Relaxed structures: In0.9375Ga0.0625As/In0.75Al0.25As0.875Sb0.125 on In0.875Al0.125As(001)

Each layer is strained to the substrate's lattice, and an alloy is one quasirandom cell.

Bulk In0.75Al0.25As0.875Sb0.125, strained in its (001) plane (4 Al, 14 As, 12 In and 2 Sb atoms), relaxed in r2SCAN+rVV10:
32
Lattice="8.5334 0 0 0 8.5334 0 0 0 12.065" pbc="T T T"
In 0.106 4.279 0.606
In 4.167 4.291 0.648
In 0.015 8.527 0.701
Al 4.241 8.519 0.728
As 6.299 0.018 2.141
As 2.227 0.018 2.17
Sb 6.413 4.256 2.235
As 2.125 4.241 2.26
In 2.11 6.42 3.706
In 2.179 2.105 3.802
In 6.434 6.518 3.783
In 6.339 2.026 3.882
As 0.022 2.108 5.31
As 0.025 6.424 5.282
As 4.227 2.117 5.508
Sb 4.251 6.406 5.466
In 0.021 4.279 6.821
In 0.039 8.52 6.841
Al 4.239 0.077 6.916
Al 4.249 4.181 6.91
As 6.32 0.016 8.234
As 6.311 4.248 8.265
As 2.225 8.444 8.324
As 2.23 4.35 8.352
In 2.175 2.102 9.776
In 6.356 2.115 9.804
Al 2.186 6.431 9.763
In 6.345 6.416 9.778
As 0.111 6.427 11.135
As 0.013 2.113 11.227
As 4.151 6.522 11.286
As 4.25 2.019 11.38

A superlattice of the two layers (5 Al, 44 As, 1 Ga, 42 In and 4 Sb atoms), relaxed in r2SCAN:
96
Lattice="8.5334 0 0 0 8.5334 0 0 0 36.3623" pbc="T T T"
In 0.001 4.249 0.711
In 0.032 0.014 0.801
In 4.269 4.157 0.85
In 4.241 0.093 0.899
As 6.429 0.024 2.333
As 2.098 4.224 2.323
As 6.439 4.235 2.309
As 2.108 0.038 2.399
In 2.13 6.379 3.833
In 6.404 6.392 3.816
In 6.433 2.135 3.881
In 2.103 2.151 3.944
As 4.274 6.392 5.344
As 4.295 2.136 5.407
As 8.528 6.394 5.355
As 8.506 2.135 5.469
In 4.296 4.291 6.91
In 8.507 4.305 6.933
In 4.293 8.505 6.906
In 8.509 8.492 6.929
As 2.14 4.271 8.396
As 2.139 8.528 8.403
As 6.395 4.371 8.489
As 6.396 8.425 8.497
In 2.132 2.138 9.912
In 6.402 2.138 9.906
In 2.134 6.395 9.917
Ga 6.4 6.39 9.914
As 4.371 6.389 11.324
As 8.43 6.381 11.336
As 4.271 2.144 11.42
As 8.529 2.152 11.432
In 4.29 4.297 12.913
In 4.305 8.504 12.873
In 8.497 8.507 12.88
In 8.509 4.295 12.952
As 2.138 8.5 14.337
As 2.154 4.298 14.442
As 6.397 8.524 14.44
As 6.378 4.279 14.496
In 2.166 2.083 15.877
In 6.367 2.112 15.973
In 6.379 6.425 16.009
In 2.152 6.451 15.956
As 0.033 2.106 17.388
As 4.232 2.009 17.509
As 0.019 6.43 17.478
As 4.244 6.534 17.552
In 0.094 4.231 18.894
In 4.18 4.26 18.892
In 0.002 0.042 19.001
Al 4.255 0.02 18.989
As 2.237 0.035 20.42
As 6.289 0.06 20.421
As 2.139 4.233 20.503
Sb 6.402 4.226 20.508
In 2.12 6.422 21.933
In 6.427 6.521 22.008
In 2.183 2.11 22.053
In 6.332 2.031 22.178
As 0.025 6.428 23.497
As 0.031 2.111 23.561
Sb 4.252 6.406 23.695
As 4.213 2.119 23.766
In 0.024 4.291 25.044
Al 4.237 0.073 25.143
Al 4.247 4.187 25.139
In 0.044 8.513 25.068
As 6.318 0.014 26.446
As 6.308 4.251 26.476
As 2.23 8.442 26.542
As 2.232 4.356 26.567
In 2.182 2.106 27.978
In 6.346 2.116 28.006
Al 2.19 6.43 27.965
In 6.335 6.415 27.979
As 0.109 6.426 29.303
As 0.011 2.115 29.405
As 4.146 6.517 29.488
As 4.248 2.026 29.592
In 0.103 4.287 30.83
In 4.167 4.299 30.929
In 0.016 8.521 30.919
Al 4.237 8.513 30.982
As 2.206 0.008 32.399
As 6.315 8.529 32.358
As 2.097 4.248 32.504
Sb 6.437 4.278 32.479
In 2.065 6.425 33.949
In 2.139 2.096 34.017
In 6.474 6.532 34.042
In 6.382 2.014 34.063
As 0.008 2.086 35.561
As 4.249 2.101 35.593
As 0.031 6.443 35.599
Sb 4.242 6.415 35.639
